Relaxed surfaces of AgCu3S8 (R-3)

Miller indices refer to the conventional cell with roughly a = 8.3 Å, c = 10.2 Å. A slab's termination, or an adsorbate's site, needn't be the most stable one. Unless it was free, the lattice is the bulk crystal's, which may come from another functional.

A (10-11) slab (2 Ag, 6 Cu and 16 S atoms), relaxed in r2SCAN+rVV10 with the first 12 atoms held:
24
Lattice="5.8562 0 0 -0.0062 5.8562 0 0 0 24.3999" pbc="T T F"
S 2.33 2.332 10.169
S 0.614 5.232 10.259
Cu 5.844 2.919 10.756
Cu 2.913 5.847 10.756
S 5.217 0.605 11.254
S 3.502 3.506 11.344
S 2.419 0.617 13.069
S 0.6 3.414 13.056
Cu 2.913 2.916 13.685
Ag 5.838 5.844 13.685
S 5.225 2.418 14.313
S 3.407 5.215 14.3
S 2.398 0.786 7.154
S 0.649 3.575 7.176
Ag 0.022 0.105 7.781
Cu 2.805 2.993 7.984
S 3.434 5.326 8.304
S 5.237 2.509 8.354
S 2.318 2.424 16.144
S 0.602 5.336 16.35
Cu 2.989 0.082 16.502
Cu 5.74 3.016 16.502
S 3.551 3.681 17.186
S 5.17 0.784 17.251

A (21-31) slab (4 Ag, 12 Cu and 32 S atoms), relaxed in r2SCAN+rVV10 with the first 22 atoms held:
48
Lattice="5.8562 0 0 -0.0185 13.0892 0 0 0 27.1446" pbc="T T F"
S 5.219 12.921 11.389
S 0.62 3.15 11.745
Cu 2.919 3.922 11.915
Ag 5.838 10.466 11.915
S 5.217 4.694 12.084
S 0.6 8.012 12.44
S 3.407 10.179 12.746
S 2.336 0.516 12.962
Cu 5.85 1.303 13.225
Cu 2.913 7.848 13.225
S 3.508 2.091 13.488
S 2.419 5.516 13.703
S 5.225 7.684 14.01
S 0.608 11.002 14.365
Ag 5.844 5.229 14.535
Cu 2.906 11.774 14.535
S 5.205 12.546 14.705
S 0.606 2.774 15.06
S 3.413 4.942 15.366
S 2.323 8.368 15.582
Cu 2.919 2.61 15.845
Cu 5.838 9.155 15.845
S 0.79 5.799 7.35
S 2.327 2.894 8.396
Cu 2.708 5.11 8.352
S 5.25 5.228 8.711
Ag 5.811 2.648 9.244
S 0.628 0.221 9.826
S 3.412 2.274 10.009
S 2.313 5.822 10.463
Cu 5.756 6.461 10.72
Cu 2.824 0.031 10.768
S 3.57 7.351 10.927
S 2.392 10.791 11.08
S 3.545 9.948 16.047
S 2.425 0.221 16.369
S 5.161 2.465 16.57
Cu 3.011 6.596 17.004
S 0.599 5.982 17.114
Ag 0.032 0 17.175
S 5.213 7.576 17.436
S 3.502 12.746 18.003
S 2.258 3.482 18.21
Cu 5.686 4.067 18.245
S 3.539 5.018 18.635
Cu 2.946 1.561 19.118
S 0.704 0.858 19.538
S 5.179 2.326 19.783

A (3-1-21) slab (4 Ag, 12 Cu and 32 S atoms), relaxed in r2SCAN+rVV10 with the first 16 atoms held:
48
Lattice="5.8562 0 0 0.0185 13.0892 0 0 0 25.4709" pbc="T T F"
S 5.244 3.59 10.667
Cu 2.931 3.93 11.393
Ag 5.869 10.475 11.393
S 0.618 4.27 12.119
S 2.443 10.744 12.23
S 0.626 0.723 12.375
S 2.348 7.336 12.44
Cu 2.925 0.004 12.703
Cu 5.862 6.549 12.703
S 3.52 5.761 12.966
S 5.242 12.374 13.031
S 3.425 2.353 13.175
S 5.25 8.827 13.287
Ag 5.856 2.623 14.013
Cu 2.937 9.167 14.013
S 0.624 9.507 14.739
S 2.228 10.15 7.46
S 3.666 5.058 7.842
S 3.562 8.659 7.841
S 5.088 11.817 7.902
Cu 5.757 9.655 8.047
Ag 0.092 5.199 8.755
Cu 2.896 11.845 8.932
S 2.507 5.518 9.425
S 0.571 12.389 9.352
S 2.28 2.157 9.836
S 0.67 8.515 9.811
Cu 2.964 7.845 10.077
Cu 0.042 1.374 10.224
S 3.478 0.587 10.327
S 5.237 7.097 10.467
S 3.471 10.195 10.594
S 2.417 2.948 14.85
S 2.346 12.538 14.952
S 0.588 5.926 15.069
Cu 2.976 5.237 15.157
Cu 5.865 11.779 15.337
S 3.561 10.991 15.49
S 5.166 4.482 15.683
S 3.38 7.44 15.889
S 5.296 0.922 16.08
Cu 2.81 1.243 16.298
Ag 5.775 7.784 16.671
Cu 2.872 10.106 17.441
S 0.841 1.423 17.458
S 2.282 7.914 17.548
S 0.645 11.098 17.582
S 5.123 9.732 18.169

A (6-2-45) slab (10 Ag, 30 Cu and 80 S atoms), relaxed in r2SCAN+rVV10 with the first 60 atoms held:
120
Lattice="8.2775 0 0 -4.13 21.5274 0 0 0 28.1428" pbc="T T F"
S 4.136 0.886 11.618
S 6.106 7.441 11.584
S -1.291 12.452 11.708
S 7.435 1.757 11.77
S 1.274 8.283 11.836
Cu -0.009 10.368 11.772
Ag 4.13 10.368 11.772
S 0.825 18.978 11.774
Cu -2.074 21.131 11.772
Cu 2.065 21.131 11.772
S 4.124 19.849 11.926
S 2.154 13.295 11.96
S -0.003 4.873 12.745
S 1.967 11.427 12.711
S 2.848 16.438 12.835
S 0.816 1.438 12.901
Cu 2.056 3.591 12.899
Cu 6.195 3.591 12.899
S 3.296 5.744 12.897
Ag -0.009 14.354 12.899
Cu 4.13 14.354 12.899
S 5.412 12.27 12.963
S 4.116 2.309 13.053
S -1.984 17.281 13.087
S -2.172 15.414 13.838
S 4.136 8.86 13.872
S 4.955 5.424 14.028
Cu 2.056 7.578 14.026
Cu 6.195 7.578 14.026
S -0.842 9.731 14.025
Cu -0.009 18.341 14.026
Ag 4.13 18.341 14.026
S -1.291 20.425 13.962
S 1.274 16.257 14.09
S -0.023 6.295 14.18
S 2.154 21.268 14.214
S -0.003 12.847 14.999
S 1.967 19.401 14.965
S 6.978 2.885 15.089
Cu -0.017 0.801 15.153
Ag 4.121 0.801 15.153
S 0.816 9.411 15.155
Cu -2.082 11.564 15.153
Cu 2.056 11.564 15.153
S 3.296 13.718 15.152
S -2.865 20.244 15.217
S 2.146 3.728 15.342
S 4.116 10.282 15.307
S 1.958 1.861 16.092
S 4.136 16.833 16.126
S 2.839 6.872 16.216
S 5.404 2.704 16.344
Ag -0.017 4.788 16.28
Cu 4.121 4.788 16.28
S 4.955 13.398 16.282
Cu -2.082 15.551 16.28
Cu 2.056 15.551 16.28
S -0.842 17.705 16.279
S -0.023 14.269 16.435
S 6.284 7.715 16.469
S 2.816 18.457 7.014
S -1.926 19.138 7.468
Ag 0.072 16.137 7.648
Cu 3.933 16.859 8.065
S -2.139 17.219 8.144
S 2.95 0.618 8.336
S 1.24 18.207 8.312
Ag 4.179 20.118 8.341
S 6.354 1.521 8.572
Cu -0.084 20.109 8.569
S 2.022 21.142 9.238
S 0.071 14.394 9.312
S 7.089 4.568 9.433
S 1.309 0.424 9.529
Ag 4.196 2.488 9.498
S 3.228 15.441 9.594
Cu -0.058 2.503 9.713
S 2.224 5.471 9.682
S 2.033 3.56 10.341
S 4.103 18.426 10.488
S 5.449 4.377 10.62
Ag 0.035 6.423 10.625
S 2.88 8.512 10.585
Cu -2.083 17.152 10.648
S 4.911 15.099 10.691
S -0.002 15.829 10.724
Cu 2.026 17.208 10.669
S -0.886 19.283 10.71
Cu 4.047 6.446 10.828
S 6.314 9.338 10.838
S 6.071 5.812 17.172
S -1.233 10.827 17.326
Cu 2.125 19.467 17.286
Cu -2.112 19.594 17.303
Cu -0.058 8.711 17.371
S 0.882 17.383 17.363
S 7.474 0.089 17.509
S 1.264 6.631 17.458
Ag 4.111 8.766 17.451
S 2.002 11.686 17.547
S 0.047 20.716 17.467
S 4.159 18.239 17.629
S 1.877 9.795 18.176
Cu 2.15 1.884 18.419
Cu 6.2 1.965 18.398
S 5.421 10.694 18.517
S -3.176 21.335 18.524
S 0.047 3.127 18.55
S 3.334 4 18.619
S 4.198 0.676 18.862
Cu 6.258 5.737 19.526
S 5.098 3.681 19.603
Cu 2.038 5.854 19.627
S -0.854 7.857 19.581
S 0.048 4.581 19.973
Cu 5.5 9.136 19.994
Cu 2.649 8.956 20.058
S 4.138 6.378 20.521
S 0.864 7.643 20.697
S 4.181 8.243 21.485
